Relaxed surfaces of Ta3Ru (P4/mmm)

Miller indices refer to the conventional cell with roughly a = 3.2 Å, c = 6.6 Å. A slab's termination, or an adsorbate's site, needn't be the most stable one. Unless it was free, the lattice is the bulk crystal's, which may come from another functional.

A (102) slab (7 Ru and 21 Ta atoms), relaxed in r2SCAN:
28
Lattice="3.2006 0 0 0 9.1647 0 0 0 28.7114" pbc="T T F"
Ta 0 4.738 7.438
Ta 1.6 2.328 7.51
Ta 1.6 7.073 7.571
Ru 0 0.1 7.703
Ta 1.6 0.125 9.755
Ta 0 2.486 9.777
Ta 1.6 4.79 9.763
Ru 0 6.986 9.78
Ta 1.6 7.044 12.039
Ta 0 0.216 12.073
Ta 1.6 2.551 12.097
Ru 0 4.805 12.062
Ta 1.6 4.822 14.313
Ta 1.6 0.317 14.398
Ru 0 2.569 14.356
Ta 0 7.152 14.356
Ru 0 0.334 16.65
Ta 1.6 2.588 16.614
Ta 0 4.923 16.638
Ta 1.6 7.259 16.672
Ta 1.6 0.349 18.948
Ta 0 2.653 18.935
Ru 0 7.318 18.931
Ta 1.6 5.014 18.956
Ru 0 5.039 21.008
Ta 1.6 7.231 21.14
Ta 1.6 2.811 21.202
Ta 0 0.401 21.273

A (110) slab (7 Ru and 21 Ta atoms), relaxed in r2SCAN:
28
Lattice="4.5264 0 0 0 6.5586 0 0 0 28.4791" pbc="T T F"
Ta 0 0 7.444
Ta 2.263 1.713 7.489
Ta 2.263 4.845 7.489
Ru 0 3.279 7.68
Ta 2.263 0 9.687
Ta 0 1.685 9.706
Ru 2.263 3.279 9.747
Ta 0 4.873 9.706
Ta 0 0 11.972
Ta 2.263 1.692 11.979
Ru 0 3.279 11.99
Ta 2.263 4.866 11.979
Ta 2.263 0 14.24
Ta 0 1.689 14.24
Ru 2.263 3.279 14.24
Ta 0 4.87 14.24
Ta 0 0 16.507
Ta 2.263 1.692 16.5
Ru 0 3.279 16.489
Ta 2.263 4.866 16.5
Ru 2.263 3.279 18.732
Ta 2.263 0 18.793
Ta 0 1.685 18.773
Ta 0 4.873 18.773
Ru 0 3.279 20.799
Ta 0 0 21.035
Ta 2.263 1.713 20.991
Ta 2.263 4.845 20.991

A (001) slab (4 Ru and 12 Ta atoms), relaxed in r2SCAN:
16
Lattice="4.5264 0 0 0 4.5264 0 0 0 28.0173" pbc="T T F"
Ru 0 0 7.747
Ta 2.263 0 9.016
Ta 0 2.263 9.016
Ta 2.263 2.263 10.691
Ta 0 0 10.762
Ta 2.263 0 12.424
Ta 0 2.263 12.424
Ru 0 0 14.032
Ru 2.263 2.263 13.985
Ta 2.263 0 15.593
Ta 0 2.263 15.593
Ta 0 0 17.326
Ta 2.263 2.263 17.256
Ta 2.263 0 19.002
Ta 0 2.263 19.002
Ru 2.263 2.263 20.271

A (103) slab (14 Ru and 42 Ta atoms), relaxed in r2SCAN:
56
Lattice="6.4012 0 0 0 11.628 0 0 0 27.5369" pbc="T T F"
Ru 0 2.048 7.664
Ta 1.559 4.061 8.007
Ta 4.843 4.061 8.007
Ta 3.201 6.367 8.34
Ta 0 6.4 8.356
Ta 1.606 8.638 8.885
Ta 4.795 8.638 8.885
Ru 0 10.691 9.42
Ru 3.201 10.74 9.445
Ta 1.59 1.352 9.546
Ta 4.811 1.352 9.546
Ta 0 3.715 10.191
Ta 3.201 3.681 10.166
Ta 1.603 5.988 10.635
Ta 4.798 5.988 10.635
Ru 0 8.142 11.055
Ru 3.201 8.129 11.071
Ta 1.606 10.394 11.471
Ta 4.795 10.394 11.471
Ta 0 1.059 11.919
Ta 3.201 1.064 11.945
Ta 1.601 3.335 12.461
Ta 4.8 3.335 12.461
Ru 3.201 5.549 12.869
Ru 0 5.551 12.877
Ta 1.599 7.754 13.297
Ta 4.802 7.754 13.297
Ta 0 10.042 13.768
Ta 3.201 10.041 13.769
Ta 1.601 0.701 14.24
Ta 4.8 0.701 14.24
Ru 0 2.906 14.668
Ru 3.201 2.904 14.66
Ta 1.6 5.12 15.076
Ta 4.802 5.12 15.076
Ta 0 7.391 15.592
Ta 3.201 7.396 15.617
Ta 1.594 9.689 16.066
Ta 4.807 9.689 16.066
Ru 0 0.326 16.466
Ru 3.201 0.313 16.482
Ta 1.598 2.467 16.902
Ta 4.804 2.467 16.902
Ta 3.201 4.74 17.346
Ta 0 4.774 17.371
Ta 1.611 7.103 17.991
Ta 4.791 7.103 17.991
Ru 0 9.343 18.092
Ru 3.201 9.392 18.117
Ta 1.595 11.445 18.652
Ta 4.807 11.445 18.652
Ta 0 2.088 19.197
Ta 3.201 2.055 19.181
Ta 1.642 4.394 19.53
Ta 4.759 4.394 19.53
Ru 3.201 6.407 19.873

A (101) slab (10 Ru and 30 Ta atoms), relaxed in r2SCAN:
40
Lattice="3.2006 0 0 0 14.5959 0 0 0 29.282" pbc="T T F"
Ta 0 14.573 7.596
Ta 1.6 4.787 8.245
Ta 1.6 12.382 8.225
Ru 0 2.982 8.981
Ru 0 10.313 9.101
Ta 1.6 0.805 9.624
Ta 1.6 8.183 9.562
Ta 0 5.936 10.197
Ta 0 13.218 10.355
Ta 1.6 3.667 11.022
Ta 1.6 10.963 11.049
Ru 0 1.514 11.804
Ru 0 8.803 11.759
Ta 1.6 6.716 12.453
Ta 1.6 14.003 12.542
Ta 0 4.512 13.18
Ta 0 11.77 13.227
Ta 1.6 2.288 13.888
Ta 1.6 9.545 13.928
Ru 0 0.14 14.641
Ru 0 7.438 14.641
Ta 1.6 5.331 15.354
Ta 1.6 12.588 15.394
Ta 0 3.105 16.055
Ta 0 10.364 16.102
Ta 1.6 0.873 16.74
Ta 1.6 8.159 16.829
Ru 0 6.072 17.523
Ru 0 13.362 17.478
Ta 1.6 3.913 18.233
Ta 1.6 11.209 18.26
Ta 0 1.657 18.927
Ta 0 8.94 19.085
Ta 1.6 6.692 19.72
Ta 1.6 14.071 19.658
Ru 0 4.562 20.181
Ru 0 11.894 20.301
Ta 1.6 10.088 21.037
Ta 1.6 2.494 21.057
Ta 0 0.302 21.686

A (114) slab (8 Ru and 24 Ta atoms), relaxed in r2SCAN:
32
Lattice="4.5264 0 0 0 11.1789 0 0 0 24.2739" pbc="T T F"
Ta 0 0.852 7.546
Ta 0 3.719 7.527
Ta 0 6.567 7.763
Ru 0 9.389 7.782
Ta 2.263 2.055 8.715
Ta 2.263 10.31 8.711
Ta 2.263 4.868 8.844
Ru 2.263 7.479 8.881
Ta 0 0.228 10.129
Ta 0 8.56 10.119
Ta 0 3.018 10.161
Ru 0 5.756 10.156
Ta 2.263 1.205 11.494
Ru 2.263 3.922 11.46
Ta 2.263 6.692 11.466
Ta 2.263 9.538 11.456
Ru 0 2.123 12.814
Ta 0 4.841 12.78
Ta 0 7.686 12.818
Ta 0 10.532 12.808
Ru 2.263 0.289 14.118
Ta 2.263 3.028 14.113
Ta 2.263 5.818 14.145
Ta 2.263 8.665 14.155
Ta 0 1.177 15.43
Ru 0 9.746 15.393
Ta 0 3.99 15.559
Ta 0 6.914 15.563
Ru 2.263 7.836 16.492
Ta 2.263 10.658 16.511
Ta 2.263 2.327 16.747
Ta 2.263 5.194 16.728

A (212) slab (8 Ru and 24 Ta atoms), relaxed in r2SCAN:
32
Lattice="7.1568 0 0 1.4314 7.1562 0 0 0 24.1221" pbc="T T F"
Ta 5.576 1.662 7.52
Ta 7.774 3.66 7.581
Ta 4.934 6.832 7.708
Ru 2.795 5.248 7.757
Ta 0.677 0.433 8.746
Ta 2.865 2.243 8.67
Ta 4.996 4.06 8.748
Ru 7.109 5.819 8.862
Ta 5.001 1.038 10.103
Ta 7.169 2.845 10.06
Ta 2.164 4.69 10.091
Ru 4.302 6.486 10.138
Ta 2.15 1.604 11.378
Ta 4.295 3.433 11.395
Ta 6.446 5.266 11.394
Ru 1.445 7.024 11.39
Ru 4.28 0.419 12.732
Ta 6.436 2.177 12.728
Ta 1.43 4.011 12.727
Ta 3.575 5.84 12.744
Ru 1.423 0.958 13.984
Ta 3.562 2.754 14.031
Ta 7.881 6.405 14.019
Ta 5.713 4.599 14.062
Ru 5.774 1.625 15.26
Ta 0.73 3.384 15.374
Ta 5.049 7.011 15.377
Ta 2.86 5.201 15.453
Ta 0.792 0.611 16.414
Ru 2.93 2.196 16.365
Ta 5.108 3.783 16.541
Ta 7.306 5.782 16.602
